Relaxed point defects in TiSnO4 (Pbcn)

Each is one defect in a periodic cell, named by the atoms that it adds and removes. Nearby atoms may have rearranged, and its site needn't be the most stable one. Unless it was free, the lattice is the bulk crystal's, which may come from another functional.

One interstitial Ti atom (O64Sn16Ti17, charge +4), loosely relaxed in r2SCAN:
97
Lattice="0 0 -9.8978 9.0888 0 -4.9489 0 -11.8141 0" pbc="T T T"
O 5.563 -9.58 -12.903
O 5.792 -3.677 -12.791
O 5.737 -6.519 -12.745
O 5.635 -0.597 -12.742
O 8.026 -11.194 -11.975
O 7.883 -8.084 -11.956
O 7.888 -5.289 -12.001
O 8.047 -2.209 -11.931
Sn 6.815 -9.693 -11.34
Ti 6.802 -6.665 -11.154
Ti 4.558 -0.843 -11.213
Ti 9.065 -0.828 -11.185
Sn 4.549 -3.888 -11.134
O 1.035 -11.157 -10.317
O 5.807 -8.155 -10.335
O 1.236 -8.119 -10.333
O 1.194 -5.295 -10.268
O 5.733 -5.3 -10.265
O 1.003 -2.215 -10.311
O 5.566 -2.188 -10.31
O 5.663 -11.107 -10.198
O 3.366 -0.666 -9.567
O 8.017 -9.703 -9.458
O 7.884 -6.553 -9.526
O 3.353 -6.534 -9.531
O 3.296 -3.7 -9.487
O 7.85 -3.734 -9.485
O 3.466 -9.57 -9.449
O 7.994 -0.556 -9.421
Ti 4.111 -11.097 -8.67
Ti 6.817 -10.945 -8.663
Sn 0.031 -7.906 -8.663
Sn 4.56 -7.932 -8.677
Ti 6.817 -5.177 -8.663
Ti 2.291 -5.145 -8.674
Sn 6.817 -2.176 -8.662
Ti 0.054 -11.004 -8.643
Sn 9.073 -7.932 -8.647
Sn 2.246 -2.124 -8.637
O 5.616 -9.703 -7.867
O 1.049 -9.598 -7.855
O 5.639 -0.555 -7.904
O 5.749 -6.553 -7.799
O 1.206 -6.515 -7.791
O 1.242 -3.715 -7.828
O 5.784 -3.733 -7.839
O 1.065 -0.645 -7.801
O 7.97 -11.107 -7.127
O 3.353 -5.294 -7.057
O 7.9 -5.301 -7.059
O 3.397 -11.186 -7.016
O 7.825 -8.155 -6.99
O 3.331 -8.111 -7.011
O 3.559 -2.187 -7.025
O 8.068 -2.188 -7.014
Sn 2.272 -9.676 -6.187
Ti 2.272 -6.662 -6.189
Ti 6.83 -6.665 -6.171
Sn 0.001 -3.889 -6.184
Sn 4.543 -3.889 -6.192
Sn 9.084 -3.888 -6.191
Ti 4.566 -0.828 -6.137
Ti 9.075 -0.842 -6.11
Sn 6.819 -9.693 -5.984
O 1.145 -11.186 -5.359
O 5.607 -11.194 -5.351
O 1.214 -8.11 -5.365
O 5.75 -8.084 -5.368
O 0.985 -2.186 -5.351
O 5.587 -2.209 -5.393
O 1.19 -5.294 -5.319
O 5.745 -5.289 -5.324
O 3.338 -6.515 -4.584
O 7.895 -6.518 -4.58
O 3.479 -0.646 -4.574
O 7.997 -0.597 -4.582
O 3.495 -9.599 -4.52
O 3.303 -3.715 -4.549
O 7.841 -3.677 -4.534
O 8.07 -9.579 -4.421
Ti 0.433 -11.096 -3.703
Ti 4.491 -11.004 -3.731
Sn 4.512 -7.906 -3.713
Ti 2.253 -5.145 -3.703
Ti 6.816 -5.104 -3.714
Sn 2.298 -2.124 -3.738
Sn 6.817 -2.051 -3.713
O 1.078 -9.57 -2.926
O 1.248 -3.701 -2.889
O 1.191 -6.534 -2.845
O 1.179 -0.666 -2.809
O 3.51 -11.157 -2.059
O 3.35 -5.294 -2.108
O 3.541 -2.216 -2.065
O 3.309 -8.12 -2.042
Sn 2.272 -9.721 -1.238
Ti 2.272 -6.675 -1.24

One interstitial Ti atom (O64Sn16Ti17, charge +3, atomic moments summing to 0.9 μB), loosely relaxed in r2SCAN:
97
Lattice="0 0 -9.8978 9.0888 0 -4.9489 0 -11.8141 0" pbc="T T T"
O 5.563 -9.579 -12.895
O 5.79 -3.678 -12.795
O 5.733 -6.514 -12.748
O 5.63 -0.602 -12.747
O 8.025 -11.197 -11.983
O 7.875 -8.077 -11.966
O 7.888 -5.286 -12.002
O 8.052 -2.215 -11.941
Sn 6.82 -9.694 -11.327
Ti 6.796 -6.666 -11.154
Ti 4.558 -0.828 -11.197
Ti 9.069 -0.822 -11.175
Sn 4.546 -3.88 -11.139
O 1.046 -11.163 -10.307
O 1.237 -8.116 -10.333
O 5.798 -8.14 -10.343
O 1.196 -5.292 -10.267
O 5.732 -5.295 -10.268
O 1.009 -2.209 -10.314
O 5.566 -2.199 -10.315
O 5.66 -11.107 -10.248
O 3.397 -0.655 -9.555
O 8.019 -9.664 -9.492
O 3.47 -9.565 -9.452
O 7.883 -6.552 -9.529
O 3.356 -6.536 -9.528
O 3.298 -3.699 -9.488
O 7.855 -3.746 -9.485
O 7.978 -0.609 -9.45
Ti 4.213 -11.069 -8.669
Ti 6.816 -10.989 -8.663
Sn 0.031 -7.913 -8.664
Sn 4.565 -7.943 -8.67
Sn 9.068 -7.943 -8.655
Ti 6.817 -5.182 -8.663
Ti 2.297 -5.139 -8.668
Sn 6.817 -2.194 -8.662
Ti 0.052 -11.012 -8.644
Sn 2.26 -2.104 -8.646
O 1.045 -9.597 -7.852
O 5.655 -0.609 -7.875
O 5.615 -9.664 -7.832
O 5.75 -6.552 -7.796
O 1.206 -6.514 -7.793
O 1.249 -3.708 -7.835
O 5.779 -3.746 -7.839
O 1.071 -0.642 -7.8
O 7.973 -11.107 -7.077
O 3.355 -5.295 -7.053
O 7.901 -5.295 -7.057
O 3.418 -11.193 -7.018
O 3.323 -8.114 -7.007
O 7.835 -8.141 -6.981
O 3.554 -2.197 -7.019
O 8.067 -2.199 -7.009
Sn 2.272 -9.703 -6.187
Ti 2.272 -6.675 -6.188
Ti 6.837 -6.666 -6.171
Sn 0.004 -3.884 -6.191
Sn 4.54 -3.884 -6.184
Sn 9.087 -3.88 -6.185
Ti 4.563 -0.822 -6.149
Ti 9.075 -0.827 -6.127
Sn 6.812 -9.694 -5.997
O 1.126 -11.193 -5.358
O 1.222 -8.113 -5.369
O 5.758 -8.077 -5.358
O 0.991 -2.197 -5.357
O 5.581 -2.215 -5.384
O 5.608 -11.198 -5.341
O 1.189 -5.295 -5.322
O 5.745 -5.286 -5.323
O 3.338 -6.514 -4.582
O 7.9 -6.514 -4.577
O 3.474 -0.642 -4.575
O 8.003 -0.602 -4.578
O 3.499 -9.598 -4.523
O 3.295 -3.708 -4.54
O 7.843 -3.678 -4.53
O 8.07 -9.579 -4.429
Ti 0.331 -11.069 -3.706
Ti 4.493 -11.012 -3.731
Sn 4.512 -7.913 -3.712
Ti 2.247 -5.139 -3.707
Ti 6.817 -5.104 -3.714
Sn 2.285 -2.104 -3.729
Sn 6.816 -2.046 -3.713
O 1.074 -9.565 -2.924
O 1.246 -3.699 -2.888
O 1.188 -6.535 -2.848
O 1.147 -0.654 -2.821
O 3.499 -11.163 -2.068
O 3.348 -5.291 -2.109
O 3.535 -2.21 -2.061
O 3.307 -8.116 -2.042
Sn 2.272 -9.728 -1.239
Ti 2.272 -6.674 -1.239

One interstitial Sn atom (O64Sn17Ti16, charge +4), loosely relaxed in r2SCAN:
97
Lattice="0 0 -9.8978 9.0888 0 -4.9489 0 -11.8141 0" pbc="T T T"
O 5.727 -6.5 -12.752
O 5.784 -3.663 -12.803
O 5.627 -0.583 -12.761
O 8.027 -11.192 -11.977
O 7.879 -8.052 -11.979
O 7.878 -5.275 -12.011
O 8.044 -2.201 -11.944
Sn 6.819 -9.667 -11.387
Ti 6.794 -6.649 -11.164
Ti 4.553 -0.826 -11.229
Ti 9.07 -0.825 -11.204
Sn 4.542 -3.874 -11.15
Sn 9.085 -3.88 -11.147
O 1.221 -8.102 -10.352
O 1.04 -11.14 -10.313
O 5.607 -11.046 -10.272
O 5.814 -8.146 -10.335
O 1.192 -5.281 -10.278
O 5.724 -5.286 -10.275
O 0.998 -2.2 -10.319
O 5.563 -2.17 -10.327
O 3.35 -0.652 -9.587
O 8.086 -9.657 -9.535
O 3.349 -6.526 -9.54
O 7.879 -6.535 -9.538
O 3.296 -3.687 -9.5
O 7.848 -3.733 -9.497
O 3.428 -9.548 -9.442
O 8.022 -0.593 -9.421
Ti 4.057 -11.078 -8.676
Ti 0.057 -10.991 -8.654
Sn 6.811 -10.944 -8.669
Sn 0.034 -7.884 -8.675
Sn 4.559 -7.92 -8.68
Sn 9.067 -7.919 -8.665
Ti 6.808 -5.174 -8.675
Ti 2.292 -5.131 -8.683
Sn 6.81 -2.196 -8.672
Sn 2.243 -2.115 -8.648
O 1.04 -9.579 -7.857
O 5.6 -0.594 -7.921
O 5.54 -9.656 -7.804
O 1.202 -6.492 -7.802
O 5.743 -6.534 -7.806
O 1.234 -3.705 -7.845
O 5.773 -3.734 -7.847
O 1.065 -0.635 -7.814
O 8.013 -11.047 -7.066
O 3.349 -5.278 -7.069
O 7.897 -5.284 -7.069
O 3.365 -11.189 -7.024
O 3.318 -8.085 -7.021
O 7.811 -8.146 -7.007
O 3.545 -2.183 -7.029
O 8.059 -2.17 -7.018
Sn 2.267 -9.653 -6.198
Ti 6.835 -6.65 -6.187
Ti 2.267 -6.646 -6.197
Sn 4.536 -3.879 -6.197
Sn 9.081 -3.873 -6.194
Ti 4.547 -0.824 -6.139
Ti 9.067 -0.823 -6.118
Sn 6.799 -9.669 -5.953
O 1.168 -11.19 -5.371
O 5.594 -11.194 -5.364
O 1.215 -8.086 -5.377
O 5.744 -8.05 -5.365
O 0.987 -2.184 -5.367
O 5.577 -2.2 -5.4
O 1.183 -5.279 -5.329
O 5.742 -5.275 -5.334
O 3.332 -6.492 -4.595
O 7.894 -6.499 -4.592
O 3.297 -3.704 -4.553
O 3.467 -0.634 -4.579
O 7.995 -0.582 -4.582
O 3.493 -9.58 -4.538
O 7.835 -3.662 -4.543
O 8.061 -9.56 -4.406
Ti 0.477 -11.074 -3.72
Ti 4.478 -10.989 -3.739
Sn 4.498 -7.884 -3.721
Ti 2.242 -5.129 -3.714
Ti 6.807 -5.092 -3.726
Sn 2.288 -2.115 -3.747
Sn 6.81 -2.038 -3.722
O 5.561 -9.559 -3.04
O 1.107 -9.548 -2.95
O 1.185 -6.524 -2.856
O 1.236 -3.687 -2.898
O 1.181 -0.652 -2.809
O 3.494 -11.141 -2.08
O 3.341 -5.28 -2.119
O 3.534 -2.201 -2.077
O 3.313 -8.102 -2.043
Ti 2.266 -6.659 -1.25
Sn 2.269 -9.702 -1.247

One interstitial Sn atom (O64Sn17Ti16, charge +2), loosely relaxed in r2SCAN:
97
Lattice="0 0 -9.8978 9.0888 0 -4.9489 0 -11.8141 0" pbc="T T T"
Ti 6.801 -5.097 -13.59
Sn 6.84 -2.021 -13.578
O 5.789 -3.664 -12.798
O 5.624 -0.558 -12.757
O 5.736 -6.546 -12.747
Sn 7.163 -9.761 -12.368
O 8.144 -11.466 -12.189
O 7.949 -7.919 -12.065
O 7.86 -5.245 -11.977
O 8.069 -2.228 -11.922
Ti 4.547 -0.825 -11.197
Sn 2.355 -9.721 -11.136
Ti 6.808 -6.653 -11.117
Ti 2.359 -6.643 -11.133
Sn 4.565 -3.857 -11.133
Sn 9.053 -3.857 -11.106
Ti 9.073 -0.822 -11.047
O 1.29 -8.118 -10.354
O 1.123 -11.168 -10.337
O 1.2 -5.3 -10.256
O 5.759 -5.246 -10.264
O 1.015 -2.251 -10.318
O 5.551 -2.228 -10.32
O 5.675 -7.923 -10.172
O 5.475 -11.465 -10.057
Sn 6.463 -9.764 -9.87
O 3.333 -6.504 -9.496
O 7.885 -6.543 -9.493
O 3.316 -3.733 -9.47
O 3.322 -0.701 -9.539
O 7.996 -0.553 -9.486
O 3.534 -9.602 -9.439
O 7.83 -3.665 -9.443
O 8.266 -9.531 -9.188
Sn 0.092 -7.861 -8.771
Ti 0.312 -11.204 -8.689
Sn 6.783 -2.02 -8.666
Ti 4.216 -11.205 -8.613
Ti 2.266 -5.109 -8.644
Ti 6.816 -5.095 -8.646
Sn 2.265 -2.171 -8.646
Sn 4.444 -7.864 -8.518
O 5.629 -9.62 -7.976
O 0.998 -9.605 -7.853
O 1.201 -6.504 -7.791
O 5.724 -6.487 -7.754
O 1.214 -3.732 -7.821
O 5.794 -3.68 -7.821
O 1.207 -0.698 -7.758
O 5.552 -0.64 -7.759
O 3.411 -11.166 -6.962
O 8.038 -11.187 -7.019
O 3.332 -5.298 -7.036
O 7.902 -5.297 -7.049
O 3.517 -2.251 -6.977
O 8.05 -2.217 -7.014
O 3.243 -8.119 -6.935
O 7.87 -8.128 -6.899
Sn 6.812 -9.788 -6.172
Sn 2.179 -9.722 -6.157
Ti 6.807 -6.671 -6.17
Ti 2.176 -6.643 -6.156
Sn 4.545 -3.89 -6.183
Sn 9.077 -3.892 -6.162
Ti 4.578 -0.861 -6.16
Ti 9.049 -0.864 -6.191
O 5.748 -8.13 -5.446
O 1.039 -11.181 -5.318
O 5.587 -11.19 -5.331
O 1.203 -8.066 -5.33
O 1.154 -5.265 -5.289
O 5.718 -5.295 -5.295
O 1.014 -2.243 -5.334
O 5.574 -2.216 -5.334
O 3.311 -6.458 -4.595
O 7.895 -6.488 -4.589
O 3.406 -0.653 -4.581
O 8.069 -0.642 -4.594
O 3.393 -9.58 -4.541
O 3.303 -3.697 -4.522
O 7.826 -3.683 -4.523
O 7.996 -9.617 -4.37
Ti 4.358 -11.039 -3.8
Sn 4.466 -7.865 -3.809
Ti 2.264 -5.07 -3.696
Sn 2.268 -2.093 -3.701
Ti 0.181 -11.038 -3.594
Sn 0.064 -7.864 -3.582
O 5.363 -9.533 -3.165
O 1.142 -9.579 -2.853
O 1.231 -3.696 -2.872
O 1.222 -6.459 -2.795
O 1.132 -0.653 -2.819
O 3.496 -11.178 -2.08
O 3.334 -8.067 -2.06
O 3.378 -5.266 -2.102
O 3.517 -2.244 -2.061

One interstitial Sn atom (O64Sn17Ti16, charge +3, atomic moments summing to 0.9 μB), loosely relaxed in r2SCAN:
97
Lattice="0 0 -9.8978 9.0888 0 -4.9489 0 -11.8141 0" pbc="T T T"
O 5.725 -6.507 -12.755
O 5.783 -3.672 -12.805
O 5.63 -0.587 -12.762
O 8.02 -11.185 -11.969
O 7.878 -8.047 -11.977
O 7.879 -5.273 -12.009
O 8.043 -2.201 -11.938
Sn 6.819 -9.665 -11.39
Ti 6.791 -6.649 -11.164
Ti 4.55 -0.805 -11.224
Ti 9.073 -0.806 -11.189
Sn 4.542 -3.859 -11.149
Sn 9.084 -3.868 -11.147
O 1.219 -8.093 -10.354
O 1.046 -11.125 -10.315
O 5.604 -11.043 -10.271
O 5.808 -8.141 -10.337
O 1.19 -5.274 -10.28
O 5.723 -5.282 -10.278
O 1.003 -2.206 -10.321
O 5.569 -2.173 -10.328
O 3.349 -0.662 -9.58
O 8.079 -9.651 -9.535
O 3.348 -6.527 -9.54
O 7.878 -6.539 -9.537
O 3.297 -3.693 -9.496
O 7.852 -3.742 -9.495
O 3.428 -9.542 -9.442
O 8.017 -0.592 -9.417
Ti 4.062 -11.081 -8.68
Ti 0.054 -11.022 -8.653
Sn 6.809 -10.939 -8.671
Sn 0.037 -7.901 -8.672
Sn 4.556 -7.925 -8.68
Sn 9.067 -7.926 -8.666
Ti 6.81 -5.173 -8.673
Ti 2.289 -5.129 -8.684
Sn 6.811 -2.205 -8.67
Sn 2.239 -2.116 -8.65
O 1.043 -9.578 -7.855
O 5.604 -0.593 -7.923
O 5.54 -9.652 -7.807
O 1.201 -6.498 -7.804
O 5.742 -6.537 -7.807
O 1.231 -3.712 -7.847
O 5.769 -3.744 -7.85
O 1.069 -0.644 -7.816
O 8.015 -11.043 -7.07
O 3.349 -5.276 -7.067
O 7.9 -5.283 -7.068
O 3.365 -11.185 -7.023
O 3.32 -8.081 -7.019
O 7.813 -8.141 -7.007
O 3.539 -2.189 -7.032
O 8.055 -2.173 -7.016
Sn 2.265 -9.655 -6.198
Ti 6.837 -6.651 -6.185
Ti 2.266 -6.645 -6.199
Sn 4.536 -3.868 -6.198
Sn 9.078 -3.857 -6.196
Ti 4.546 -0.808 -6.148
Ti 9.073 -0.803 -6.118
Sn 6.804 -9.666 -5.95
O 1.168 -11.184 -5.373
O 5.599 -11.186 -5.37
O 1.213 -8.079 -5.379
O 5.744 -8.047 -5.369
O 0.993 -2.192 -5.363
O 5.581 -2.201 -5.407
O 1.184 -5.276 -5.331
O 5.742 -5.273 -5.337
O 3.333 -6.497 -4.594
O 7.896 -6.507 -4.589
O 3.466 -0.644 -4.576
O 7.99 -0.587 -4.58
O 3.491 -9.579 -4.54
O 3.301 -3.711 -4.55
O 7.836 -3.67 -4.54
O 8.06 -9.562 -4.402
Ti 0.47 -11.083 -3.714
Ti 4.481 -11.017 -3.741
Sn 4.496 -7.899 -3.725
Ti 2.244 -5.128 -3.714
Ti 6.808 -5.092 -3.726
Sn 2.293 -2.116 -3.744
Sn 6.811 -2.037 -3.721
O 5.562 -9.559 -3.041
O 1.107 -9.542 -2.954
O 1.185 -6.526 -2.858
O 1.235 -3.694 -2.901
O 1.188 -0.661 -2.813
O 3.49 -11.129 -2.079
O 3.343 -5.275 -2.117
O 3.531 -2.205 -2.074
O 3.314 -8.093 -2.043
Ti 2.265 -6.655 -1.25
Sn 2.267 -9.699 -1.248

O in place of one Ti atom (O65Sn16Ti15, charge -2), loosely relaxed in r2SCAN:
96
Lattice="0 0 -9.8978 9.0888 0 -4.9489 0 -11.8141 0" pbc="T T T"
Sn 8.977 -8.018 -13.712
Sn 6.843 -2.068 -13.595
O 5.562 -9.58 -12.778
O 5.733 -6.513 -12.76
O 5.789 -3.696 -12.809
O 5.671 -0.612 -12.731
O 7.811 -8.083 -11.953
O 7.895 -5.262 -12.012
O 8.08 -11.072 -11.934
O 8.059 -2.207 -11.93
Sn 4.553 -3.87 -11.159
Sn 6.776 -9.685 -11.092
Ti 6.846 -6.646 -11.144
Ti 4.584 -0.782 -11.123
O 1.147 -11.163 -10.316
O 5.642 -11.175 -10.279
O 1.253 -8.126 -10.333
O 5.764 -8.066 -10.316
O 1.17 -5.278 -10.318
O 5.742 -5.274 -10.29
O 1.071 -2.229 -10.349
O 5.577 -2.225 -10.309
O 3.328 -6.548 -9.552
O 8.02 -0.612 -9.578
O 3.522 -9.605 -9.492
O 8.058 -9.603 -9.486
O 7.898 -6.527 -9.536
O 3.325 -3.783 -9.503
O 7.849 -3.705 -9.486
O 3.504 -0.636 -9.536
Sn 2.363 -2.154 -8.754
Ti 4.517 -11.035 -8.652
Sn 4.514 -7.952 -8.669
Sn 9.079 -7.992 -8.678
Ti 2.19 -5.194 -8.684
Ti 6.817 -5.092 -8.663
Sn 6.884 -2.015 -8.658
Ti 9.064 -11.135 -8.631
O 0.071 -10.724 -7.957
O 5.552 -9.587 -7.857
O 1.252 -3.778 -7.864
O 5.8 -3.686 -7.864
O 1.151 -6.614 -7.849
O 5.703 -6.499 -7.831
O 5.624 -0.614 -7.809
O 1.277 -0.952 -7.684
O 0.862 -9.576 -7.63
O 3.469 -11.197 -7.05
O 8 -11.173 -7.058
O 7.801 -8.068 -7.06
O 3.326 -5.334 -7.073
O 7.88 -5.26 -7.064
O 3.234 -8.167 -7.035
O 3.579 -2.261 -7.039
O 8.08 -2.181 -7.015
Ti 0.194 -0.768 -6.328
Sn 6.805 -9.754 -6.211
Ti 2.224 -6.706 -6.208
Ti 6.779 -6.691 -6.226
Sn 4.524 -3.884 -6.216
Sn 0.001 -3.82 -6.199
Sn 9.066 -3.785 -6.221
Ti 4.579 -0.833 -6.183
Sn 2.339 -9.795 -6.085
O 1.262 -8.131 -5.363
O 5.689 -8.05 -5.445
O 1.174 -5.298 -5.357
O 5.554 -2.243 -5.36
O 1.118 -11.202 -5.333
O 5.605 -11.195 -5.346
O 5.714 -5.268 -5.339
O 1.023 -2.232 -5.329
O 7.883 -9.426 -4.617
O 3.33 -6.537 -4.602
O 7.868 -6.49 -4.617
O 7.961 -0.719 -4.576
O 3.491 -0.63 -4.572
O 3.555 -9.6 -4.482
O 3.281 -3.701 -4.544
O 7.848 -3.721 -4.53
Ti 4.612 -11.056 -3.696
Sn 4.549 -7.937 -3.715
Ti 2.269 -5.121 -3.735
Ti 6.816 -5.122 -3.749
Sn 2.259 -2.028 -3.689
O 1.026 -9.602 -2.939
O 1.179 -6.536 -2.878
O 1.262 -3.709 -2.911
O 1.079 -0.615 -2.861
O 3.508 -11.211 -2.112
O 3.29 -8.121 -2.069
O 3.349 -5.301 -2.128
O 3.55 -2.215 -2.06
Sn 2.263 -9.787 -1.28
Ti 2.243 -6.707 -1.268
Ti 0.02 -0.626 -0.984

O in place of one Ti atom (O65Sn16Ti15, charge -4), loosely relaxed in r2SCAN:
96
Lattice="0 0 -9.8978 9.0888 0 -4.9489 0 -11.8141 0" pbc="T T T"
Sn 9.058 -8.092 -13.685
Ti 6.878 -5.134 -13.605
Sn 6.828 -2.061 -13.575
O 5.587 -9.599 -12.815
O 5.744 -6.525 -12.756
O 5.783 -3.715 -12.815
O 5.461 -0.728 -12.833
O 8.975 -10.408 -12.279
O 7.857 -8.048 -11.978
O 7.91 -5.259 -11.996
O 8.083 -2.259 -11.977
O 7.442 -11.676 -11.823
Sn 6.983 -9.829 -11.249
Sn 4.548 -3.846 -11.162
Ti 6.824 -6.709 -11.131
Ti 4.544 -0.765 -11.125
O 1.271 -8.094 -10.35
O 1.144 -11.149 -10.313
O 5.54 -11.139 -10.276
O 5.834 -8.145 -10.349
O 1.193 -5.263 -10.322
O 5.743 -5.278 -10.295
O 1.052 -2.23 -10.335
O 5.582 -2.205 -10.328
O 3.364 -6.539 -9.56
O 3.511 -9.574 -9.466
O 8.078 -9.627 -9.502
O 7.907 -6.533 -9.53
O 3.324 -3.739 -9.494
O 7.846 -3.707 -9.481
O 3.485 -0.641 -9.532
O 8.07 -0.641 -9.488
Ti 4.548 -11.032 -8.669
Sn 4.567 -7.965 -8.696
Sn 9.083 -8.011 -8.684
Ti 2.236 -5.166 -8.692
Ti 6.832 -5.107 -8.675
Sn 2.303 -2.104 -8.704
Sn 6.879 -2.023 -8.656
O 1.195 -6.59 -7.858
O 1.268 -3.765 -7.874
O 5.802 -3.696 -7.869
O 5.571 -9.595 -7.84
O 1.115 -9.541 -7.751
O 5.729 -6.51 -7.833
O 1.173 -0.794 -7.814
O 5.625 -0.622 -7.815
O 8.016 -11.167 -7.052
O 7.813 -8.071 -7.059
O 3.349 -5.307 -7.071
O 7.897 -5.261 -7.064
O 3.481 -11.198 -7.046
O 3.32 -8.115 -7.01
O 3.563 -2.255 -7.036
O 8.077 -2.194 -7.017
Ti 0.014 -0.526 -6.486
Sn 6.835 -9.764 -6.19
Ti 2.257 -6.713 -6.23
Ti 6.809 -6.683 -6.198
Sn 4.551 -3.875 -6.204
Sn 0.03 -3.773 -6.186
Sn 9.074 -3.779 -6.222
Ti 4.549 -0.813 -6.189
Sn 2.326 -9.788 -6.126
O 1.268 -8.106 -5.367
O 5.731 -8.062 -5.427
O 1.192 -5.283 -5.362
O 1.033 -2.183 -5.389
O 5.548 -2.244 -5.372
O 1.151 -11.197 -5.274
O 5.599 -11.188 -5.348
O 5.742 -5.279 -5.337
O 7.953 -9.482 -4.613
O 3.35 -6.534 -4.596
O 7.901 -6.528 -4.599
O 7.907 -0.73 -4.622
O 3.449 -0.617 -4.618
O 3.542 -9.584 -4.507
O 3.292 -3.704 -4.546
O 7.847 -3.734 -4.538
Ti 2.27 -5.121 -3.757
Ti 0.024 -11.162 -3.694
Ti 4.58 -11.057 -3.709
Sn 4.564 -7.949 -3.717
Sn 2.221 -2.024 -3.742
O 1.04 -9.585 -2.918
O 1.192 -6.544 -2.883
O 1.248 -3.723 -2.932
O 1.107 -0.629 -2.809
O 3.484 -11.175 -2.12
O 3.315 -8.109 -2.064
O 3.358 -5.287 -2.132
O 3.487 -2.228 -2.051
Sn 2.263 -9.767 -1.254
Ti 2.264 -6.681 -1.282
Ti 0.018 -0.607 -0.977

O in place of one Ti atom (O65Sn16Ti15, charge -1, atomic moments summing to 0.9 μB), loosely relaxed in r2SCAN:
96
Lattice="0 0 -9.8978 9.0888 0 -4.9489 0 -11.8141 0" pbc="T T T"
Sn 9.028 -7.919 -13.664
Sn 6.843 -2.069 -13.596
O 9.017 -10.632 -13.103
O 5.576 -9.594 -12.771
O 5.733 -6.524 -12.757
O 5.787 -3.698 -12.8
O 5.673 -0.616 -12.727
O 8.135 -11.056 -12.024
O 7.829 -8.085 -11.952
O 7.891 -5.28 -12.018
O 8.074 -2.225 -11.934
Sn 6.787 -9.693 -11.091
Ti 6.837 -6.654 -11.138
Sn 4.548 -3.865 -11.142
Sn 9.086 -3.862 -11.147
Ti 4.586 -0.787 -11.121
O 1.119 -11.15 -10.336
O 5.645 -11.177 -10.283
O 1.239 -8.118 -10.318
O 5.765 -8.072 -10.323
O 1.175 -5.276 -10.302
O 5.74 -5.276 -10.282
O 1.06 -2.223 -10.329
O 5.582 -2.224 -10.305
O 8.015 -0.605 -9.596
O 3.517 -9.605 -9.497
O 8.056 -9.609 -9.49
O 3.331 -6.536 -9.544
O 7.896 -6.534 -9.529
O 3.315 -3.74 -9.486
O 7.854 -3.709 -9.483
O 3.493 -0.632 -9.537
Ti 4.508 -11.039 -8.663
Sn 4.51 -7.954 -8.677
Sn 9.081 -7.996 -8.682
Ti 2.232 -5.15 -8.685
Ti 6.817 -5.093 -8.665
Sn 2.318 -2.1 -8.71
Sn 6.882 -2.014 -8.657
Ti 9.085 -11.129 -8.632
O 5.546 -9.587 -7.878
O 5.804 -3.69 -7.857
O 0.858 -9.613 -7.752
O 1.169 -6.565 -7.824
O 5.712 -6.522 -7.822
O 1.258 -3.748 -7.847
O 5.624 -0.613 -7.809
O 1.237 -0.817 -7.689
O 7.999 -11.172 -7.061
O 3.341 -5.332 -7.065
O 7.885 -5.277 -7.057
O 3.476 -11.192 -7.047
O 3.219 -8.184 -7.046
O 7.819 -8.108 -7.026
O 3.56 -2.247 -7.028
O 8.086 -2.185 -7.018
Ti 0.19 -0.833 -6.273
Sn 6.782 -9.782 -6.246
Ti 2.246 -6.706 -6.193
Ti 6.794 -6.689 -6.233
Sn 4.527 -3.877 -6.21
Sn 9.07 -3.793 -6.212
Ti 4.58 -0.83 -6.185
Sn 2.332 -9.809 -6.087
O 1.253 -8.152 -5.389
O 5.75 -8.104 -5.413
O 5.553 -2.245 -5.362
O 1.105 -11.2 -5.337
O 5.616 -11.196 -5.34
O 1.182 -5.313 -5.344
O 5.71 -5.29 -5.338
O 1.044 -2.261 -5.336
O 7.877 -9.397 -4.559
O 3.339 -6.557 -4.596
O 7.869 -6.496 -4.613
O 7.945 -0.709 -4.588
O 3.492 -0.631 -4.571
O 3.559 -9.605 -4.482
O 3.288 -3.711 -4.536
O 7.838 -3.726 -4.532
Ti 4.6 -11.063 -3.69
Sn 4.555 -7.953 -3.704
Ti 2.273 -5.126 -3.721
Ti 6.791 -5.116 -3.742
Sn 2.276 -2.039 -3.681
O 1.03 -9.604 -2.945
O 1.182 -6.546 -2.874
O 1.267 -3.713 -2.903
O 1.075 -0.627 -2.875
O 3.506 -11.214 -2.111
O 3.288 -8.124 -2.056
O 3.352 -5.302 -2.116
O 3.551 -2.218 -2.053
Sn 2.262 -9.787 -1.276
Ti 2.241 -6.702 -1.26
Ti 0.014 -0.641 -0.994
